Relaxed structures from a DFT study of these cases:
- I in place of one Si atom 0.4 Å below the Sc-terminated ScSi(010) surface; axes c < a < b
- I in place of one Si atom 2.1 Å below the Sc-terminated ScSi(010) surface; axes c < a < b
- I in place of one Si atom 5.4 Å below the Sc-terminated ScSi(010) surface; axes c < a < b

They can include metastable forms, forms that only their symmetry keeps from distorting, and reference structures, such as a clean host or a free molecule. Many lattices were held, and may come from another functional. Learned potentials proposed many of the starting structures, and made any amorphous part.

A slab (1 I, 24 Sc and 23 Si atoms), relaxed in rev-vdW-DF2 with the first 16 atoms held:
48
Lattice="7.9506 0 0 -3.9753 7.3165 0 0 0 26.1" pbc="T T F"
Sc 1.988 2.744 5.5
Sc 5.963 2.744 5.5
Sc -1.988 6.402 5.5
Sc 1.988 6.402 5.5
Si 0 0.915 6.062
Si 3.975 0.915 6.062
Si 0 4.573 6.062
Si 3.975 4.573 6.062
Si 0 2.744 7.682
Si 3.975 2.744 7.682
Si 0 6.402 7.682
Si 3.975 6.402 7.682
Sc 1.988 0.915 8.244
Sc 5.963 0.915 8.244
Sc -1.988 4.573 8.244
Sc 1.988 4.573 8.244
Sc -0.001 2.744 10.432
Sc 3.974 2.744 10.432
Sc -0.001 6.402 10.429
Sc 3.974 6.402 10.428
Si 1.985 0.915 10.997
Si 5.963 0.915 10.997
Si -1.991 4.573 10.996
Si 1.988 4.573 10.996
Si 1.986 2.744 12.608
Si 5.962 2.744 12.608
Si -1.994 6.402 12.606
Si 1.991 6.402 12.606
Sc -0.001 0.918 13.2
Sc 3.974 0.906 13.172
Sc -0.001 4.582 13.172
Sc 3.974 4.57 13.201
Sc 1.987 2.744 15.359
Sc 5.962 2.744 15.359
Sc -1.993 6.402 15.36
Sc 1.991 6.403 15.36
Si 3.974 0.912 15.924
Si -0.001 4.577 15.923
Si -0.001 0.865 16
Si 3.974 4.623 16.001
Si 3.975 2.712 17.576
Si 0 2.776 17.573
Si -0.001 6.402 17.573
Sc 1.931 0.898 17.996
Sc 6.018 0.898 17.996
Sc -2.044 4.59 17.997
Sc 2.042 4.59 17.997
I 3.976 6.404 19.697

A slab (1 I, 24 Sc and 23 Si atoms), relaxed in rev-vdW-DF2 with the first 16 atoms held:
48
Lattice="7.9506 0 0 -3.9753 7.3165 0 0 0 26.1" pbc="T T F"
Sc 1.988 2.744 5.5
Sc 5.963 2.744 5.5
Sc -1.988 6.402 5.5
Sc 1.988 6.402 5.5
Si 0 0.915 6.062
Si 3.975 0.915 6.062
Si 0 4.573 6.062
Si 3.975 4.573 6.062
Si 0 2.744 7.682
Si 3.975 2.744 7.682
Si 0 6.402 7.682
Si 3.975 6.402 7.682
Sc 1.988 0.915 8.244
Sc 5.963 0.915 8.244
Sc -1.988 4.573 8.244
Sc 1.988 4.573 8.244
Sc -0.001 2.729 10.436
Sc 3.974 2.732 10.418
Sc -0.001 6.414 10.435
Sc 3.974 6.412 10.418
Si 1.986 0.913 11.011
Si 5.962 0.913 11.011
Si -1.971 4.572 10.982
Si 1.969 4.572 10.982
Si 1.982 2.738 12.623
Si 5.966 2.738 12.623
Si -1.985 6.405 12.623
Si 1.983 6.405 12.622
Sc 3.974 4.572 12.974
Sc -0.002 0.912 13.236
Sc 3.974 0.914 13.235
Sc -0.002 4.571 13.188
Sc 1.893 2.642 15.384
Sc 6.053 2.642 15.384
Sc -1.898 6.5 15.382
Sc 1.893 6.501 15.382
I 3.972 4.572 15.698
Si -0.002 4.57 15.949
Si -0.002 0.826 16.088
Si 3.973 0.997 16.085
Si -0.002 2.765 17.638
Si -0.002 6.377 17.636
Sc -2.018 4.571 18.039
Sc 2.013 4.571 18.039
Sc 1.986 0.912 18.144
Sc 5.96 0.912 18.144
Si 3.973 2.637 18.15
Si 3.973 6.505 18.159

A slab (1 I, 24 Sc and 23 Si atoms), relaxed in rev-vdW-DF2 with the first 16 atoms held:
48
Lattice="7.9506 0 0 -3.9753 7.3165 0 0 0 26.1" pbc="T T F"
Sc 1.988 2.744 5.5
Sc 5.963 2.744 5.5
Sc -1.988 6.402 5.5
Sc 1.988 6.402 5.5
Si 0 0.915 6.062
Si 3.975 0.915 6.062
Si 0 4.573 6.062
Si 3.975 4.573 6.062
Si 0 2.744 7.682
Si 3.975 2.744 7.682
Si 0 6.402 7.682
Si 3.975 6.402 7.682
Sc 1.988 0.915 8.244
Sc 5.963 0.915 8.244
Sc -1.988 4.573 8.244
Sc 1.988 4.573 8.244
Sc -0.002 6.401 10.445
Sc 3.974 6.401 10.445
Sc 0.016 2.743 10.465
Sc 3.956 2.743 10.465
Si 1.985 0.784 10.86
Si 1.985 4.702 10.86
Si 5.961 0.93 11.041
Si -1.989 4.555 11.042
Si -1.989 6.437 12.642
Si 1.986 6.364 12.641
Si 5.962 2.742 12.69
I 1.986 2.742 12.993
Sc -0.073 0.838 13.281
Sc 4.045 0.838 13.281
Sc -0.073 4.647 13.282
Sc 4.045 4.647 13.281
Sc 5.961 2.743 15.478
Sc -1.989 6.401 15.463
Sc 1.986 6.401 15.463
Sc 1.986 2.743 15.717
Si -0.005 0.909 16.041
Si 3.977 0.909 16.04
Si -0.005 4.576 16.042
Si 3.977 4.576 16.041
Si -0.001 6.401 17.715
Si 3.974 6.401 17.715
Si -0.02 2.742 17.754
Si 3.992 2.742 17.753
Sc 5.961 0.902 18.119
Sc -1.989 4.583 18.119
Sc 1.986 0.9 18.151
Sc 1.986 4.585 18.151
